Relaxed structures: Fd-3m MgSc2S4(100) on Fm-3m LiBr(100)

1 cell of MgSc2S4(100) on 4 of LiBr(100), with [01-1] along [011]; the film is strained by +2.3% and +2.3% in the plane and −2.9% along its normal. The learned potential PET-MAD placed the film on the substrate, for up to three pairs of terminations. DFT then relaxed up to 6 Å on each side of the interface, with the rest of the substrate held and the rest of the film rigid, and the same atoms of each slab alone.

The interface (28 Br, 28 Li, 7 Mg, 28 S and 14 Sc atoms), relaxed in r2SCAN+rVV10:
105
Lattice="7.6956 0 0 0 7.6956 0 0 0 50.4" pbc="T T F"
Br 1.925 1.92 6.751
Br 5.773 1.92 6.751
Br 1.925 5.768 6.751
Br 5.773 5.768 6.751
Li 0.002 0.001 6.986
Li 3.85 0.001 6.986
Li 0.002 3.849 6.986
Li 3.85 3.849 6.986
Li 1.936 1.931 9.465
Li 5.784 1.931 9.465
Br 0.002 3.845 9.549
Br 3.849 3.845 9.549
Li 1.936 5.779 9.465
Li 5.784 5.779 9.465
Br 0.002 7.692 9.549
Br 3.849 7.692 9.549
Li 0 0 12.231
Li 3.848 0 12.231
Br 1.924 1.924 12.231
Br 5.772 1.924 12.231
Li 0 3.848 12.231
Li 3.848 3.848 12.231
Br 1.924 5.772 12.231
Br 5.772 5.772 12.231
Br 0 0 14.952
Br 3.848 0 14.952
Li 1.924 1.924 14.952
Li 5.772 1.924 14.952
Br 0 3.848 14.952
Br 3.848 3.848 14.952
Li 1.924 5.772 14.952
Li 5.772 5.772 14.952
Li 0 0 17.673
Li 3.848 0 17.673
Br 1.924 1.924 17.673
Br 5.772 1.924 17.673
Li 0 3.848 17.673
Li 3.848 3.848 17.673
Br 1.924 5.772 17.673
Br 5.772 5.772 17.673
Li 5.776 5.776 20.197
Li 1.933 1.953 20.342
Br 3.913 3.878 20.39
Br 7.63 3.889 20.446
Br 3.885 7.665 20.351
Br 7.672 7.653 20.397
Li 5.759 1.876 20.482
Li 1.928 5.755 20.464
Li 3.645 0.212 22.919
Br 1.929 2.027 22.884
Li 7.567 3.465 23.002
Br 2.139 5.894 23.123
Br 5.73 1.634 23.263
Li 0.293 0.203 23.643
Li 3.79 3.626 23.859
Br 6.47 5.124 24.539
S 1.045 0.242 25.947
S 2.704 3.83 25.907
Sc 1.035 5.508 25.903
Mg 3.95 4.064 27.885
S 4.925 6.274 28.036
Sc 2.832 0.263 28.085
Sc 7.059 0.266 28.084
S 4.952 1.852 28.061
S 1.052 5.977 28.381
S 1.085 1.928 28.643
Mg 0.995 4 29.75
S 3.261 4.037 30.578
Sc 4.936 6.042 30.625
S 3.167 0.165 30.664
S 6.685 0.161 30.669
Sc 4.943 2.02 30.654
S 6.549 4.037 30.721
Mg 1.07 0.207 31.933
S 1.079 2.296 33.241
S 4.926 2.296 33.206
Sc 2.99 4.056 33.226
Sc 6.837 4.054 33.224
S 1.055 5.815 33.24
S 4.903 5.816 33.209
Mg 4.92 0.21 34.516
S 2.83 0.222 35.823
S 7.006 0.198 35.825
Sc 1.069 2.134 35.809
S 7.005 4.046 35.788
S 2.83 4.069 35.791
Sc 1.072 5.982 35.805
Mg 4.918 4.055 37.098
S 4.978 1.933 38.327
S 1.08 6.162 38.349
Sc 6.837 0.133 38.4
Sc 3.053 0.15 38.384
S 1.057 1.892 38.385
S 4.954 6.1 38.47
Mg 0.827 4.05 39.469
S 3.083 3.979 40.572
Sc 4.965 2.178 40.784
S 3.218 0.271 40.9
S 6.655 0.247 41.032
S 6.773 4.012 41.176
Sc 4.875 5.88 41.187
Mg 1.107 1.23 41.742
Sc 2.123 4.353 42.811
S 4.062 5.558 43.44
S 1.715 2.271 43.732

The strained slab of Fd-3m MgSc2S4(100) alone (7 Mg, 28 S and 14 Sc atoms), relaxed in r2SCAN+rVV10:
49
Lattice="7.6956 0 0 0 7.6956 0 0 0 32" pbc="T T F"
S 2.876 4.747 6.76
S 7.249 7.062 7.072
Sc 0.793 5.13 7.671
Mg 3.954 4.107 8.723
Sc 6.944 0.162 9.312
S 1.133 2.062 9.352
S 4.904 1.965 9.492
S 4.862 6.213 9.627
Sc 2.961 0.278 9.733
S 1.163 6.085 9.915
Mg 1.098 3.835 11.037
S 6.737 0.25 12.049
Sc 5.012 2.142 12.119
S 3.248 4.057 12.149
Sc 4.993 6.052 12.141
S 3.206 0.281 12.192
S 6.68 4.079 12.172
Mg 1.084 0.215 13.425
S 1.093 2.304 14.733
S 4.94 2.304 14.698
Sc 3.004 4.064 14.717
Sc 6.851 4.062 14.715
S 1.069 5.823 14.731
S 4.917 5.824 14.7
Mg 4.934 0.218 16.007
S 2.844 0.23 17.314
S 7.021 0.205 17.316
Sc 1.084 2.142 17.3
S 2.844 4.076 17.283
S 7.019 4.054 17.28
Sc 1.086 5.99 17.296
Mg 4.932 4.063 18.59
S 4.992 1.941 19.818
S 1.094 6.17 19.84
Sc 6.852 0.141 19.891
Sc 3.067 0.158 19.875
S 1.072 1.9 19.877
S 4.968 6.108 19.962
Mg 0.841 4.058 20.96
S 3.097 3.987 22.063
Sc 4.979 2.186 22.275
S 3.232 0.279 22.392
S 6.669 0.255 22.523
S 6.787 4.02 22.667
Sc 4.889 5.888 22.679
Mg 1.121 1.238 23.233
Sc 2.138 4.36 24.303
S 4.076 5.566 24.932
S 1.729 2.279 25.223
